Relaxed surfaces of HgAl2S4 (I-4)

Miller indices refer to the conventional cell with roughly a = 5.6 Å, c = 10.2 Å. A slab's termination, or an adsorbate's site, needn't be the most stable one. Unless it was free, the lattice is the bulk crystal's, which may come from another functional.

A (101) slab (6 Al, 3 Hg and 12 S atoms), relaxed in r2SCAN with the first 7 atoms held:
21
Lattice="5.5797 0 0 -2.7899 5.8273 0 0 0 27.4475" pbc="T T F"
S 1.228 5.084 11.969
Hg 2.79 3.156 12.614
S 1.301 1.193 13.322
Al 0 5.402 13.838
S -1.228 3.658 14.584
Al 0 1.82 15.063
S 4.279 0.017 15.479
S 3.803 1.797 6.971
Hg -0.14 0.6 8.161
S 1.353 3.924 8.44
Al 2.812 2.28 8.864
S 1.638 0.515 9.801
Al 0.015 4.428 10.118
S 4.261 2.681 10.622
S 1.142 2.418 16.956
Hg 2.78 0.592 17.386
S -1.413 4.342 18.249
Al -0.032 2.635 18.878
Al 2.402 4.725 19.466
S 4.261 0.9 19.563
S 1.364 3.16 20.52

A (100) slab (8 Al, 4 Hg and 16 S atoms), relaxed in r2SCAN:
28
Lattice="5.5797 0 0 0 10.2321 0 0 0 25.4882" pbc="T T F"
S 1.014 6.228 6.962
S 4.176 8.936 7.268
Al 0.041 7.626 8.344
Hg 2.681 5.855 8.562
Al 3.139 9.801 8.929
S 1.373 8.857 9.79
S 4.022 1.373 9.859
S 4.451 6.522 10.041
S 1.365 3.734 10.076
Al 2.757 2.561 11.345
Al 0.021 5.012 11.301
Hg 0.009 0.071 11.474
S 4.284 3.696 12.582
S 1.187 6.486 12.599
S 1.603 1.37 12.889
S 4.085 8.812 12.907
Hg 2.781 5.187 14.014
Al 0.033 7.677 14.143
Al 2.769 10.128 14.187
S 3.918 1.406 15.447
S 1.425 8.85 15.412
S 4.348 6.489 15.629
S 1.416 3.741 15.698
Al 5.231 4.685 16.559
Hg 0.109 0.739 16.926
Al 2.749 2.509 17.145
S 4.193 3.82 18.22
S 1.776 1.112 18.526

A (101) slab (6 Al, 3 Hg and 12 S atoms), relaxed in r2SCAN with the first 7 atoms held:
21
Lattice="5.5797 0 0 -2.7899 5.8273 0 0 0 28.1278" pbc="T T F"
S 1.301 1.193 11.969
Al 0 5.402 12.485
S -1.228 3.658 13.231
Al 0 1.82 13.71
S 4.279 0.017 14.126
S 1.228 2.413 15.514
Hg 2.79 0.485 16.159
S 1.473 3.899 7.143
S 1.515 0.331 8.1
Al 2.501 2.244 8.069
Al 0.033 4.492 8.711
S -1.207 2.585 9.258
S 1.203 5.064 10.637
Hg 2.825 3.202 11.157
S -1.459 4.375 17.018
Al 0.011 2.685 17.358
S 4.33 1.001 18.194
Al 2.8 5.031 18.737
S 1.523 3.122 19.07
Hg -0.156 4.281 20.264
S -2.035 5.501 20.798

A (114) slab (10 Al, 5 Hg and 20 S atoms), relaxed in r2SCAN with the first 14 atoms held:
35
Lattice="7.8909 0 0 3.9455 9.4043 0 0 0 24.1032" pbc="T T F"
Hg 3.945 2.783 10.406
Al 7.891 2.783 10.406
S 3.894 5.346 10.393
S 7.942 5.037 10.594
S 9.679 8.081 11.418
S 6.103 8.167 11.363
Al 9.864 5.83 11.479
S 7.84 2.036 12.54
Hg 3.945 8.877 12.552
Al 7.891 8.877 12.552
S 3.997 1.726 12.74
S 2.157 4.856 13.509
Al 5.918 2.52 13.625
S 5.734 4.771 13.565
S 10.075 5.599 7.045
S 5.886 5.964 7.44
Hg 8.704 7.406 7.568
S 3.756 0.018 8.078
Al 3.84 6.562 8.086
S 3.785 8.689 8.652
S 6.097 2.64 9.092
Al 5.851 9.205 9.213
S 1.781 2.102 9.33
Al 6.065 4.881 9.261
Hg 7.902 5.576 14.573
S 7.846 8.132 14.746
Al 3.935 5.539 14.755
S 3.938 7.835 14.964
Al 5.839 8.845 15.311
S 6.149 1.633 15.68
Al 8.114 2.356 16.211
S 2.098 1.29 16.416
S 3.565 4.868 16.84
S 8.198 4.408 17.068
Hg 5.83 4.508 17.104

A (102) slab (12 Al, 6 Hg and 24 S atoms), relaxed in r2SCAN with the first 14 atoms held:
42
Lattice="5.5797 0 0 0 15.1403 0 0 0 23.8984" pbc="T T F"
S 4.279 1.617 10.841
Al 0 3.458 11.031
Al 0 7.243 11.031
Hg 0 11.028 11.031
S 4.018 13.061 11.045
S 4.09 8.941 11.066
S 4.351 5.352 11.172
S 1.489 7.131 12.726
Hg 2.79 1.401 12.916
S 1.228 3.434 12.93
Al 2.79 8.971 12.916
Al 2.79 12.756 12.916
S 1.301 14.455 12.951
S 1.562 10.865 13.058
S 4.82 9.519 6.469
S 4.048 6.038 6.785
S 3.76 1.895 7.089
S 4.195 13.043 7.334
Al 5.208 7.662 7.578
Al 5.406 11.242 7.605
Hg 5.479 0.517 7.875
Hg 3.086 5.285 8.844
S 1.571 11.155 8.964
Al 2.838 1.761 9.089
Al 2.837 13.047 9.118
S 1.335 3.456 9.195
S 1.164 7.559 9.162
S 1.635 14.949 9.366
Hg 5.446 6.884 14.641
S 4.18 12.604 14.642
S 4.154 4.766 14.721
Al 0.032 2.945 14.8
S 4.043 9.005 14.835
Al 5.548 14.362 14.827
S 4.306 1.169 14.942
Al 2.413 4.791 16.029
Al 2.533 8.681 16.413
S 1.335 3.047 16.601
S 1.134 14.478 16.702
S 1.567 6.707 16.775
Hg 1.675 12.243 16.925
S 1.778 10.06 17.829
